Relaxed structures from a DFT study of Zr on Si's site at the extrinsic stacking fault on (111) in SiC (F-43m)

They can include metastable forms and reference structures, such as a clean host or a free molecule. Learned potentials proposed many of the starting structures, and made any amorphous part.

A guest at one site (C120Si119Zr), relaxed in r2SCAN:
240
Lattice="9.2414 -5.3355 0 0 10.671 0 0 0 25.1666" pbc="T T T"
C 4.622 -2.668 1.879
C 7.702 -2.668 1.879
C 0.001 0 1.879
C 3.08 0 1.879
C 6.161 0 1.878
C 1.54 2.667 1.879
C 4.621 2.667 1.879
C 7.702 2.668 1.879
C 0.001 5.336 1.879
C 3.081 5.335 1.878
C 6.162 5.335 1.879
C 1.541 8.004 1.879
Si 6.163 -3.558 2.505
Si 1.54 -0.889 2.506
Si 4.621 -0.889 2.503
Si 7.702 -0.89 2.503
Si 0.001 1.778 2.506
Si 3.08 1.778 2.505
Si 6.162 1.779 2.503
Si 1.541 4.446 2.503
Si 4.621 4.446 2.503
Si 7.702 4.446 2.506
Si 0.001 7.115 2.505
Si 3.081 7.114 2.503
C 6.163 -3.558 4.393
C 1.54 -0.889 4.393
C 4.621 -0.889 4.388
C 7.702 -0.89 4.388
C 0.001 1.778 4.393
C 3.079 1.778 4.393
C 6.162 1.779 4.388
C 1.541 4.445 4.388
C 4.622 4.447 4.388
C 7.702 4.446 4.393
C 0.001 7.116 4.393
C 3.08 7.114 4.388
Si 7.704 -4.448 5.022
Si 3.082 -1.779 5.016
Si 6.16 -1.778 5.014
Si 1.539 0.888 5.022
Si 4.623 0.89 5.014
Si 7.702 0.888 5.014
Si 0.001 3.558 5.016
Si 3.082 3.558 5.014
Si 6.161 3.557 5.016
Si 1.541 6.223 5.014
Si 4.62 6.226 5.014
Si 0.001 8.895 5.022
C 7.704 -4.447 6.913
C 3.081 -1.779 6.902
C 6.158 -1.777 6.898
C 1.539 0.888 6.913
C 4.625 0.892 6.898
C 7.702 0.885 6.898
C 0.001 3.557 6.901
C 3.085 3.559 6.898
C 6.162 3.557 6.902
C 1.54 6.221 6.898
C 4.618 6.227 6.898
C 0.001 8.895 6.913
Si 4.62 -2.667 7.529
Si 7.696 -2.663 7.523
Si 3.088 0.002 7.523
Si 6.162 0 7.527
Si 1.546 2.673 7.523
Si 4.623 2.668 7.529
Si 7.7 2.66 7.523
Si 0.001 5.334 7.529
Si 3.081 5.335 7.527
Si 6.154 5.338 7.523
Si 1.543 7.996 7.523
Si 0.001 0 7.554
C 4.621 -2.667 9.418
C 7.689 -2.656 9.402
C 3.098 0.005 9.402
C 6.162 0 9.412
C 1.553 2.68 9.402
C 4.622 2.668 9.418
C 7.698 2.651 9.402
C 0.001 5.335 9.418
C 3.081 5.336 9.412
C 6.145 5.341 9.402
C 1.545 7.987 9.402
C 0.001 0 9.478
Si 6.161 -3.557 10.046
Si 1.59 -0.918 10.028
Si 0.001 1.836 10.028
Si 3.081 1.779 10.046
Si 7.652 4.418 10.028
Si 0.001 7.114 10.046
Si 4.631 -0.89 10.052
Si 7.698 -0.88 10.052
Si 6.156 1.771 10.052
Si 4.612 4.445 10.052
Si 1.545 4.455 10.052
Si 3.087 7.106 10.052
C 6.169 -3.561 11.943
C 1.744 -1.006 11.869
C 4.66 -0.898 11.947
C 7.69 -0.851 11.947
C 6.134 1.75 11.947
C 3.073 1.774 11.943
C 0.001 2.013 11.869
C 7.499 4.329 11.869
C 4.583 4.437 11.947
C 1.552 4.484 11.947
C 0.001 7.123 11.943
C 3.108 7.085 11.947
Zr 0 0 12.502
Si 4.629 -2.672 12.574
Si 7.687 -2.617 12.57
Si 3.132 -0.012 12.57
Si 6.161 0 12.581
Si 7.665 2.629 12.57
Si 1.556 2.718 12.57
Si 4.614 2.664 12.573
Si 0.001 5.344 12.573
Si 3.081 5.336 12.581
Si 6.11 5.323 12.57
Si 1.577 7.965 12.57
C 4.623 -2.668 14.463
C 7.701 -2.665 14.463
C 3.084 0 14.463
C 6.161 0 14.468
C 1.542 2.67 14.463
C 4.62 2.667 14.463
C 7.7 2.666 14.463
C 0 5.337 14.463
C 3.081 5.336 14.468
C 6.159 5.335 14.463
C 1.542 8.001 14.463
C 0.001 0 14.637
Si 7.691 -4.44 15.129
Si 3.082 -1.779 15.099
Si 6.16 -1.777 15.101
Si 1.552 0.896 15.129
Si 4.623 0.89 15.101
Si 7.701 0.888 15.101
Si 0 3.558 15.099
Si 3.082 3.559 15.101
Si 6.16 3.557 15.099
Si 1.542 6.223 15.101
Si 4.619 6.225 15.101
Si 0 8.88 15.129
C 7.687 -4.438 17.016
C 3.079 -1.777 16.994
C 6.159 -1.777 16.994
C 1.555 0.898 17.017
C 4.623 0.89 16.994
C 7.701 0.887 16.994
C 0 3.555 16.994
C 3.083 3.558 16.994
C 6.163 3.558 16.994
C 1.541 6.223 16.994
C 4.619 6.226 16.994
C 0 8.876 17.016
Si 4.62 -2.667 17.619
Si 7.698 -2.663 17.627
Si 0 0 17.615
Si 3.086 0.001 17.627
Si 6.161 0 17.619
Si 1.544 2.672 17.627
Si 4.622 2.669 17.619
Si 7.7 2.663 17.627
Si 0 5.334 17.619
Si 3.081 5.336 17.619
Si 6.156 5.337 17.627
Si 1.543 7.998 17.627
C 4.622 -2.668 19.506
C 7.702 -2.664 19.511
C 0 0 19.506
C 3.084 -0.002 19.511
C 6.161 0 19.506
C 1.541 2.671 19.511
C 4.62 2.668 19.506
C 7.699 2.666 19.511
C 0 5.336 19.506
C 3.081 5.336 19.506
C 6.158 5.334 19.511
C 1.544 8.002 19.511
Si 6.161 -3.557 20.135
Si 1.541 -0.889 20.134
Si 4.623 -0.89 20.135
Si 7.702 -0.887 20.135
Si 0 1.779 20.134
Si 3.081 1.779 20.135
Si 6.16 1.778 20.135
Si 1.54 4.448 20.135
Si 4.62 4.445 20.135
Si 7.701 4.446 20.134
Si 0 7.114 20.135
Si 3.082 7.113 20.135
C 6.161 -3.557 22.021
C 1.541 -0.889 22.021
C 4.622 -0.89 22.021
C 7.702 -0.888 22.021
C 0 1.779 22.021
C 3.081 1.778 22.021
C 6.16 1.778 22.021
C 1.541 4.447 22.021
C 4.62 4.446 22.021
C 7.701 4.446 22.021
C 0 7.114 22.021
C 3.082 7.114 22.021
Si 7.702 -4.446 22.646
Si 3.081 -1.779 22.647
Si 6.162 -1.779 22.647
Si 1.54 0.889 22.646
Si 4.621 0.889 22.647
Si 7.701 0.89 22.647
Si 0 3.557 22.647
Si 3.08 3.557 22.647
Si 6.161 3.557 22.647
Si 1.541 6.225 22.647
Si 4.622 6.224 22.647
Si 0 8.893 22.646
C 7.702 -4.446 24.533
C 3.081 -1.779 24.533
C 6.162 -1.779 24.533
C 1.541 0.889 24.533
C 4.621 0.889 24.533
C 7.702 0.89 24.533
C 0 3.557 24.533
C 3.08 3.557 24.533
C 6.161 3.557 24.533
C 1.541 6.225 24.533
C 4.622 6.224 24.533
C 0 8.893 24.533
Si 4.622 -2.668 25.159
Si 7.702 -2.668 25.159
Si 0 0 25.159
Si 3.081 0 25.159
Si 6.161 0 25.158
Si 1.54 2.667 25.159
Si 4.621 2.667 25.159
Si 7.702 2.668 25.159
Si 0 5.336 25.159
Si 3.081 5.336 25.158
Si 6.162 5.335 25.159
Si 1.541 8.004 25.159

A guest at one site (C120Si119Zr), relaxed in r2SCAN:
240
Lattice="9.2414 -5.3355 0 0 10.671 0 0 0 25.1666" pbc="T T T"
C 4.622 -2.668 1.881
C 7.703 -2.668 1.882
C 0.001 0 1.882
C 3.081 0 1.882
C 6.162 0 1.881
C 1.541 2.668 1.882
C 4.62 2.667 1.882
C 7.701 2.668 1.881
C 0.001 5.336 1.881
C 3.081 5.336 1.881
C 6.161 5.335 1.881
C 1.541 8.004 1.882
Si 6.162 -3.557 2.507
Si 1.541 -0.889 2.508
Si 4.622 -0.889 2.507
Si 7.702 -0.89 2.507
Si 0.001 1.778 2.508
Si 3.081 1.778 2.508
Si 6.161 1.778 2.507
Si 1.541 4.447 2.507
Si 4.621 4.446 2.507
Si 7.701 4.446 2.507
Si 0.001 7.115 2.507
Si 3.081 7.115 2.507
C 6.162 -3.557 4.392
C 1.541 -0.889 4.394
C 4.622 -0.889 4.393
C 7.702 -0.89 4.392
C 0.001 1.778 4.394
C 3.081 1.778 4.394
C 6.161 1.778 4.392
C 1.541 4.447 4.393
C 4.621 4.446 4.392
C 7.701 4.446 4.393
C 0.001 7.115 4.392
C 3.081 7.115 4.392
Si 7.702 -4.446 5.019
Si 3.081 -1.778 5.019
Si 6.162 -1.779 5.018
Si 1.541 0.889 5.02
Si 4.621 0.889 5.019
Si 7.702 0.889 5.016
Si 0.001 3.557 5.019
Si 3.081 3.557 5.019
Si 6.161 3.557 5.018
Si 1.541 6.226 5.018
Si 4.621 6.225 5.016
Si 0.001 8.893 5.019
C 7.701 -4.446 6.905
C 3.081 -1.779 6.905
C 6.162 -1.779 6.904
C 1.541 0.889 6.907
C 4.621 0.889 6.905
C 7.702 0.889 6.899
C 0.001 3.557 6.905
C 3.081 3.557 6.905
C 6.161 3.557 6.904
C 1.541 6.226 6.904
C 4.621 6.225 6.899
C 0 8.892 6.905
Si 7.702 -2.668 7.531
Si 0 0 7.531
Si 3.081 0 7.531
Si 6.164 0 7.527
Si 9.24 0.002 7.527
Si 1.541 2.668 7.531
Si 4.621 2.668 7.531
Si 7.701 2.665 7.527
Si 3.083 5.337 7.527
Si 6.159 5.336 7.527
Si 1.541 8.004 7.531
Si 4.622 8.001 7.527
C 7.702 -2.668 9.417
C 3.083 -0.001 9.418
C 6.166 0 9.41
C 9.239 0.004 9.41
C 1.541 2.671 9.418
C 4.621 2.667 9.417
C 7.699 2.663 9.41
C 3.084 5.34 9.41
C 6.156 5.336 9.41
C 9.239 5.334 9.418
C 1.541 8.004 9.417
C 4.623 7.999 9.41
Si 1.541 -0.89 10.048
Si 4.632 -0.895 10.034
Si 7.705 -0.889 10.047
Si 0 1.779 10.048
Si 3.081 1.779 10.048
Si 6.16 1.776 10.047
Si 9.24 1.781 10.047
Si 4.618 4.446 10.047
Si 7.691 4.44 10.034
Si 1.541 4.459 10.034
Si 3.082 7.117 10.047
Si 6.163 7.111 10.047
C 1.541 -0.887 11.944
C 4.645 -0.903 11.913
C 7.709 -0.891 11.942
C 0.002 1.778 11.944
C 3.079 1.777 11.944
C 6.156 1.772 11.942
C 9.239 1.786 11.942
C 4.613 4.445 11.942
C 7.677 4.432 11.913
C 1.541 4.474 11.913
C 3.084 7.121 11.942
C 6.166 7.108 11.942
Si 3.114 -0.019 12.538
Si 1.54 2.706 12.538
Si 9.208 5.316 12.538
Si 4.631 -2.673 12.566
Si 7.705 -2.67 12.571
Si 6.17 -0.006 12.566
Si 4.618 2.666 12.571
Si 7.692 2.663 12.566
Si 0.001 5.346 12.566
Si 3.08 5.346 12.567
Si 6.152 5.329 12.566
Si 1.541 8.007 12.571
C 3.261 -0.104 14.386
C 1.541 2.876 14.386
C 9.061 5.231 14.386
C 7.71 -2.673 14.461
C 6.196 -0.011 14.457
C 9.234 0.036 14.457
C 7.675 2.643 14.457
C 4.613 2.663 14.461
C 6.127 5.324 14.457
C 3.089 5.371 14.457
C 1.541 8.013 14.461
C 4.648 7.978 14.457
Si 6.17 -1.784 15.093
Si 9.234 -1.73 15.086
Zr 1.54 0.889 15.092
Si 4.667 0.872 15.086
Si 7.701 0.889 15.094
Si 9.204 3.526 15.086
Si 3.089 3.605 15.087
Si 6.152 3.552 15.093
Si 1.54 6.235 15.093
Si 4.621 6.225 15.094
Si 7.656 6.207 15.086
Si 3.119 8.861 15.086
C 3.085 -1.778 16.99
C 6.163 -1.78 16.988
C 4.623 0.885 16.99
C 7.702 0.889 16.991
C 0.003 3.561 16.99
C 3.078 3.561 16.99
C 6.159 3.556 16.988
C 9.237 3.558 16.99
C 1.541 6.227 16.988
C 4.621 6.225 16.991
C 7.7 6.22 16.99
C 1.541 0.889 17.196
Si 4.625 -2.669 17.619
Si 7.703 -2.669 17.614
Si 6.165 -0.003 17.619
Si 4.62 2.667 17.614
Si 7.698 2.666 17.619
Si 0.001 5.34 17.619
Si 3.08 5.34 17.619
Si 6.158 5.333 17.619
Si 1.541 8.005 17.614
Si 3.099 -0.011 17.663
Si 1.541 2.689 17.663
Si 9.224 5.325 17.663
C 4.625 -2.668 19.507
C 7.704 -2.669 19.503
C 3.098 -0.01 19.54
C 6.164 -0.003 19.507
C 1.541 2.687 19.54
C 4.619 2.666 19.503
C 7.698 2.667 19.507
C 0.002 5.339 19.507
C 3.08 5.339 19.507
C 6.159 5.333 19.507
C 9.225 5.326 19.54
C 1.541 8.006 19.503
Si 6.163 -3.559 20.133
Si 9.24 -3.556 20.145
Si 7.705 -0.89 20.133
Si 3.083 1.779 20.145
Si 6.159 1.776 20.133
Si 4.618 4.446 20.133
Si 0 7.117 20.133
Si 3.082 7.117 20.133
Si 1.541 9.78 20.145
Si 4.632 -0.895 20.15
Si 7.691 4.44 20.15
Si 1.541 4.458 20.15
C 6.163 -3.558 22.021
C 1.541 -0.891 22.029
C 4.628 -0.893 22.032
C 7.703 -0.89 22.021
C -0.001 1.779 22.029
C 3.082 1.779 22.029
C 6.16 1.777 22.021
C 4.62 4.446 22.021
C 7.695 4.443 22.032
C 1.541 4.454 22.032
C 0 7.116 22.021
C 3.081 7.116 22.021
Si 7.702 0.889 22.647
Si 4.621 6.225 22.647
Si 3.083 -1.779 22.653
Si 6.166 -1.781 22.653
Si 1.541 0.889 22.653
Si 4.622 0.888 22.653
Si 0.001 3.559 22.653
Si 3.08 3.559 22.653
Si 6.157 3.555 22.653
Si 9.24 3.557 22.653
Si 1.541 6.23 22.653
Si 7.701 6.223 22.653
C 7.701 -4.447 24.538
C 3.082 -1.779 24.538
C 6.164 -1.78 24.538
C 1.541 0.889 24.538
C 4.622 0.889 24.538
C 7.702 0.889 24.534
C 0.001 3.558 24.538
C 3.081 3.558 24.538
C 6.159 3.556 24.538
C 1.541 6.228 24.538
C 4.621 6.225 24.534
C 0 8.892 24.538
Si 4.622 -2.668 25.162
Si 7.703 -2.668 25.164
Si 0 0 25.163
Si 3.081 0 25.163
Si 6.162 -0.001 25.162
Si 1.541 2.668 25.163
Si 4.62 2.667 25.164
Si 7.701 2.667 25.162
Si 0.001 5.337 25.162
Si 3.081 5.337 25.162
Si 6.161 5.335 25.162
Si 1.541 8.005 25.164

A guest at one site (C120Si119Zr), relaxed in r2SCAN:
240
Lattice="9.2414 -5.3355 0 0 10.671 0 0 0 25.1666" pbc="T T T"
C 7.701 -2.668 1.875
C 0.002 0 1.871
C 3.08 0 1.874
C 6.159 0 1.871
C 1.54 2.667 1.874
C 4.62 2.667 1.874
C 7.702 2.667 1.875
C -0.001 5.335 1.875
C 3.08 5.332 1.871
C 6.162 5.335 1.875
C 1.54 8.002 1.875
C 4.621 8.002 1.875
Si 6.161 -3.558 2.502
Si 1.54 -0.89 2.499
Si 4.621 -0.89 2.499
Si 7.697 -0.888 2.497
Si 0 1.778 2.499
Si 3.08 1.778 2.5
Si 6.161 1.778 2.499
Si 1.54 4.445 2.499
Si 4.621 4.445 2.499
Si 7.705 4.448 2.497
Si 0 7.113 2.502
Si 3.08 7.109 2.497
C 6.161 -3.558 4.39
C 1.542 -0.89 4.385
C 4.619 -0.89 4.385
C 7.693 -0.885 4.38
C 0 1.78 4.385
C 3.08 1.778 4.387
C 6.161 1.78 4.385
C 1.539 4.444 4.385
C 4.622 4.444 4.385
C 7.709 4.45 4.38
C 0 7.113 4.39
C 3.08 7.104 4.38
Si 7.704 -4.445 5.014
Si 6.158 -1.778 5.014
Si 9.231 -1.773 5
Si 1.54 0.889 5.013
Si 4.621 0.889 5.013
Si 7.698 0.891 5.014
Si 3.081 3.556 5.013
Si 6.172 3.562 5
Si 1.54 6.22 5.014
Si 4.621 6.22 5.014
Si 0.003 8.893 5.014
Si 3.08 8.88 5
C 7.707 -4.442 6.904
C 6.154 -1.777 6.904
C 9.218 -1.766 6.873
C 1.542 0.89 6.904
C 4.619 0.89 6.904
C 7.696 0.894 6.904
C 3.08 3.555 6.904
C 6.184 3.57 6.873
C 1.539 6.217 6.904
C 4.622 6.217 6.904
C 0.007 8.894 6.904
C 3.08 8.865 6.873
Si 7.693 -2.662 7.529
Si 0.004 0.002 7.534
Si 3.081 -0.038 7.5
Si 6.157 0.002 7.534
Si 9.232 0.004 7.529
Si 1.508 2.686 7.5
Si 4.653 2.686 7.5
Si 7.71 2.673 7.529
Si 3.08 5.331 7.534
Si 6.17 5.339 7.529
Si 1.541 7.992 7.529
Si 4.62 7.992 7.529
C 3.08 -0.207 9.348
C 1.361 2.771 9.348
C 4.8 2.771 9.348
C 7.667 -2.657 9.42
C 0.008 0.004 9.425
C 6.153 0.004 9.425
C 9.215 0.024 9.42
C 7.736 2.678 9.42
C 3.08 5.325 9.425
C 6.188 5.359 9.42
C 1.533 7.968 9.42
C 4.629 7.967 9.42
Si 9.196 -3.541 10.049
Si 4.629 -0.938 10.049
Si 6.207 1.795 10.049
Si 1.503 4.477 10.049
Si 4.658 4.477 10.049
Si 1.532 9.733 10.049
Si 6.161 -3.558 10.056
Si 7.692 -0.884 10.056
Zr 3.081 1.778 10.057
Si 7.71 4.451 10.056
Si 0 7.114 10.056
Si 3.081 7.103 10.056
C 6.161 -3.557 11.953
C 9.24 -3.553 11.953
C 4.618 -0.893 11.953
C 7.699 -0.889 11.951
C 6.163 1.782 11.952
C 1.536 4.445 11.953
C 4.625 4.445 11.953
C 7.703 4.447 11.951
C 0 7.114 11.953
C 3.081 7.111 11.951
C 1.543 9.778 11.953
C 3.081 1.778 12.16
Si 7.698 -2.666 12.582
Si 0.001 0 12.576
Si 3.081 -0.021 12.626
Si 6.16 0 12.576
Si 9.238 0.001 12.582
Si 1.522 2.678 12.626
Si 4.639 2.678 12.626
Si 7.704 2.67 12.582
Si 3.08 5.334 12.576
Si 6.165 5.336 12.582
Si 1.541 7.999 12.582
Si 4.62 7.999 12.582
C 7.699 -2.666 14.469
C 0.002 0.001 14.466
C 3.081 -0.019 14.502
C 6.159 0.001 14.466
C 9.238 0 14.469
C 1.524 2.677 14.502
C 4.637 2.677 14.502
C 7.704 2.67 14.469
C 3.081 5.333 14.466
C 6.164 5.336 14.469
C 1.541 7.999 14.469
C 4.62 7.999 14.469
Si 7.703 -4.444 15.101
Si 6.158 -1.779 15.101
Si 9.231 -1.773 15.117
Si 1.538 0.888 15.112
Si 4.623 0.888 15.112
Si 7.7 0.891 15.101
Si 3.081 3.559 15.112
Si 6.171 3.562 15.117
Si 1.539 6.222 15.101
Si 4.622 6.222 15.101
Si 0.003 8.892 15.101
Si 3.081 8.88 15.117
C 7.702 -4.445 16.994
C 6.159 -1.779 16.994
C 9.236 -1.776 17.004
C 1.54 0.888 17
C 4.622 0.888 17
C 7.7 0.89 16.994
C 3.081 3.557 17
C 6.167 3.56 17.004
C 1.54 6.222 16.994
C 4.622 6.222 16.994
C 0.002 8.892 16.994
C 3.081 8.885 17.004
Si 7.699 -2.668 17.622
Si 0 -0.001 17.621
Si 3.081 -0.003 17.622
Si 6.161 -0.001 17.621
Si 9.239 0.001 17.622
Si 1.538 2.668 17.622
Si 4.623 2.668 17.622
Si 7.704 2.668 17.622
Si 3.081 5.335 17.621
Si 6.163 5.337 17.622
Si 1.54 8 17.622
Si 4.621 8 17.622
C 7.7 -2.669 19.507
C 3.081 -0.001 19.507
C 6.162 -0.001 19.506
C 1.54 2.667 19.507
C 4.621 2.667 19.507
C 7.703 2.667 19.507
C 0 5.336 19.507
C 3.081 5.335 19.506
C 6.161 5.336 19.507
C 1.539 8.002 19.507
C 4.622 8.002 19.507
C -0.001 10.67 19.506
Si 6.161 -3.558 20.135
Si 4.621 -0.89 20.132
Si 7.701 -0.89 20.133
Si 0 1.778 20.132
Si 3.081 1.778 20.132
Si 6.162 1.778 20.132
Si 1.54 4.446 20.132
Si 4.621 4.446 20.132
Si 7.701 4.445 20.133
Si 0 7.113 20.135
Si 3.081 7.113 20.133
Si 1.54 9.781 20.132
C 6.161 -3.558 22.019
C 1.54 -0.89 22.018
C 4.621 -0.89 22.018
C 7.701 -0.89 22.018
C 0 1.778 22.018
C 3.08 1.778 22.017
C 6.161 1.778 22.018
C 1.54 4.446 22.018
C 4.621 4.446 22.018
C 7.701 4.445 22.018
C 0 7.113 22.019
C 3.08 7.113 22.018
Si 7.701 -4.447 22.644
Si 3.08 -1.779 22.644
Si 6.161 -1.779 22.644
Si 1.541 0.889 22.643
Si 4.62 0.889 22.643
Si 7.701 0.888 22.644
Si 0 3.556 22.644
Si 3.08 3.556 22.643
Si 6.161 3.556 22.644
Si 1.54 6.224 22.644
Si 4.621 6.224 22.644
Si 0 8.892 22.644
C 7.701 -4.447 24.529
C 3.08 -1.779 24.53
C 6.161 -1.779 24.529
C 1.541 0.889 24.528
C 4.62 0.889 24.528
C 7.701 0.889 24.529
C 0 3.556 24.53
C 3.08 3.556 24.528
C 6.161 3.556 24.53
C 1.54 6.224 24.529
C 4.621 6.224 24.529
C 0 8.892 24.529
Si 4.621 -2.669 25.156
Si 7.701 -2.669 25.156
Si 0.001 0 25.154
Si 3.08 -0.001 25.155
Si 6.16 0 25.154
Si 1.54 2.667 25.155
Si 4.62 2.667 25.155
Si 7.701 2.667 25.156
Si 0 5.335 25.156
Si 3.08 5.334 25.154
Si 6.161 5.335 25.156
Si 1.54 8.002 25.156

A guest at one site (C120Si119Zr), relaxed in r2SCAN:
240
Lattice="9.2414 -5.3355 0 0 10.671 0 0 0 25.1666" pbc="T T T"
Si 4.624 -2.67 0
Si 7.702 -2.667 -0.001
Si 0 0 -0.001
Si 3.081 -0.001 -0.001
Si 1.539 2.669 -0.001
Si 4.617 2.666 0
Si 7.7 2.668 -0.001
Si 0 5.339 0
Si 6.16 5.334 -0.001
Si 1.541 8.003 -0.001
C 4.623 -2.669 1.886
C 7.701 -2.667 1.885
C 0 0 1.885
C 3.081 0 1.885
C 6.161 0 1.883
C 1.54 2.668 1.885
C 4.618 2.666 1.886
C 7.701 2.668 1.885
C 0 5.338 1.886
C 3.08 5.335 1.883
C 6.16 5.335 1.885
C 1.54 8.003 1.886
Si 6.162 -3.558 2.512
Si 1.54 -0.889 2.511
Si 4.621 -0.89 2.51
Si 7.701 -0.889 2.51
Si 0 1.779 2.511
Si 3.079 1.778 2.512
Si 6.16 1.778 2.51
Si 1.54 4.447 2.51
Si 4.62 4.446 2.51
Si 7.701 4.446 2.511
Si 0 7.115 2.512
Si 3.081 7.114 2.51
C 6.161 -3.558 4.398
C 1.54 -0.889 4.397
C 4.621 -0.89 4.397
C 7.701 -0.889 4.397
C 0 1.778 4.397
C 3.08 1.778 4.398
C 6.16 1.778 4.397
C 1.54 4.447 4.397
C 4.62 4.446 4.397
C 7.701 4.446 4.397
C 0 7.115 4.398
C 3.081 7.114 4.397
Si 7.701 -4.447 5.024
Si 3.08 -1.779 5.023
Si 6.161 -1.779 5.023
Si 1.54 0.889 5.024
Si 4.62 0.889 5.023
Si 7.701 0.89 5.023
Si 0 3.557 5.023
Si 3.08 3.557 5.023
Si 6.161 3.557 5.023
Si 1.54 6.225 5.023
Si 4.621 6.224 5.023
Si 0 8.893 5.024
C 7.701 -4.447 6.91
C 3.08 -1.779 6.909
C 6.162 -1.779 6.909
C 1.54 0.889 6.91
C 4.62 0.889 6.909
C 7.701 0.89 6.909
C 0 3.557 6.909
C 3.079 3.557 6.909
C 6.161 3.557 6.909
C 1.54 6.226 6.909
C 4.621 6.224 6.909
C 0 8.893 6.91
Si 4.621 -2.668 7.533
Si 7.702 -2.668 7.535
Si 0 0 7.537
Si 3.08 -0.001 7.535
Si 6.161 0 7.533
Si 1.539 2.668 7.535
Si 4.62 2.667 7.533
Si 7.701 2.668 7.536
Si 0 5.336 7.533
Si 3.08 5.335 7.533
Si 6.161 5.335 7.535
Si 1.54 8.004 7.535
C 4.621 -2.668 9.417
C 7.702 -2.668 9.422
C 0 0 9.423
C 3.079 -0.001 9.422
C 6.161 0 9.417
C 1.539 2.667 9.422
C 4.62 2.667 9.417
C 7.701 2.669 9.422
C 0 5.337 9.417
C 3.08 5.335 9.417
C 6.162 5.335 9.422
C 1.54 8.004 9.422
Si 4.622 -0.891 10.048
Si 7.701 -0.887 10.048
Si 6.159 1.778 10.048
Si 1.54 4.448 10.048
Si 4.619 4.445 10.048
Si 3.082 7.113 10.048
Si 6.16 -3.557 10.05
Si 1.538 -0.888 10.056
Si 0 1.776 10.056
Si 3.081 1.779 10.05
Si 7.703 4.447 10.056
Si 0 7.114 10.05
C 6.161 -3.557 11.941
C 4.624 -0.892 11.937
C 7.702 -0.885 11.937
C 3.08 1.778 11.941
C 6.156 1.777 11.937
C 4.617 4.443 11.937
C 1.539 4.451 11.937
C 0 7.114 11.941
C 3.085 7.112 11.937
C 1.538 -0.888 11.952
C 0 1.776 11.952
C 7.703 4.447 11.952
Si 4.622 -2.669 12.567
Si 7.699 -2.66 12.561
Si 0 0 12.592
Si 3.088 -0.003 12.561
Si 6.161 0 12.564
Si 1.542 2.675 12.561
Si 4.619 2.667 12.567
Si 7.695 2.662 12.561
Si 0 5.337 12.567
Si 3.08 5.335 12.564
Si 6.153 5.333 12.561
Si 1.546 7.998 12.561
C 7.697 -2.651 14.439
C 3.097 -0.005 14.439
C 6.161 0 14.449
C 1.544 2.684 14.439
C 7.688 2.656 14.439
C 3.08 5.335 14.449
C 6.144 5.33 14.439
C 1.553 7.991 14.439
C 4.621 -2.668 14.456
C 0 0 14.514
C 4.62 2.667 14.456
C 0 5.336 14.455
Si 7.652 -4.418 15.065
Si 3.081 -1.779 15.083
Si 6.155 -1.771 15.09
Si 1.59 0.918 15.065
Si 4.63 0.89 15.09
Si 7.697 0.88 15.09
Si 0 3.557 15.083
Si 3.086 3.564 15.09
Si 6.161 3.557 15.083
Si 1.544 6.216 15.09
Si 4.611 6.226 15.09
Si 0 8.835 15.065
C 7.498 -4.33 16.906
C 1.743 1.006 16.906
C 0 8.659 16.906
C 3.072 -1.774 16.98
C 6.134 -1.75 16.985
C 4.659 0.898 16.985
C 7.69 0.851 16.985
C 0 3.548 16.98
C 3.107 3.585 16.985
C 6.169 3.561 16.98
C 1.552 6.187 16.985
C 4.582 6.233 16.985
Zr 0 0 17.54
Si 4.613 -2.664 17.611
Si 7.665 -2.63 17.607
Si 3.131 0.011 17.607
Si 6.161 0 17.619
Si 7.686 2.617 17.607
Si 1.576 2.706 17.607
Si 4.628 2.672 17.611
Si 0 5.327 17.611
Si 3.08 5.335 17.619
Si 6.11 5.347 17.607
Si 1.555 7.953 17.607
C 4.619 -2.667 19.501
C 7.7 -2.666 19.501
C 3.083 -0.001 19.501
C 6.161 0 19.508
C 1.541 2.67 19.501
C 4.622 2.668 19.501
C 7.7 2.665 19.501
C 0 5.334 19.501
C 3.08 5.335 19.508
C 6.158 5.335 19.501
C 1.542 8.001 19.501
C 0 0 19.676
Si 6.16 -3.557 20.13
Si 4.622 -0.891 20.135
Si 7.701 -0.888 20.135
Si 3.081 1.779 20.13
Si 6.159 1.777 20.135
Si 1.54 4.448 20.135
Si 4.619 4.445 20.135
Si 0 7.113 20.13
Si 3.082 7.113 20.135
Si 1.55 -0.895 20.164
Si 0 1.79 20.164
Si 7.691 4.44 20.164
C 6.162 -3.558 22.019
C 1.555 -0.898 22.046
C 4.622 -0.892 22.023
C 7.702 -0.887 22.023
C 0 1.796 22.046
C 3.079 1.778 22.019
C 6.158 1.778 22.023
C 1.539 4.448 22.023
C 4.619 4.444 22.023
C 7.686 4.437 22.046
C 0 7.115 22.019
C 3.083 7.114 22.023
Si 6.163 -1.779 22.649
Si 4.619 0.887 22.649
Si 7.7 0.891 22.649
Si 3.078 3.556 22.649
Si 1.541 6.226 22.649
Si 4.622 6.223 22.649
Si 7.7 -4.446 22.655
Si 3.088 -1.783 22.662
Si 1.541 0.89 22.655
Si 0 3.566 22.662
Si 6.153 3.552 22.662
Si 0 8.891 22.655
C 7.7 -4.446 24.541
C 3.085 -1.782 24.545
C 6.162 -1.779 24.536
C 1.541 0.89 24.541
C 4.619 0.888 24.536
C 7.701 0.89 24.536
C 0 3.563 24.545
C 3.079 3.556 24.536
C 6.156 3.554 24.545
C 1.54 6.226 24.536
C 4.622 6.224 24.536
C 0 8.891 24.541
Si 6.161 0 25.162
Si 3.08 5.335 25.162
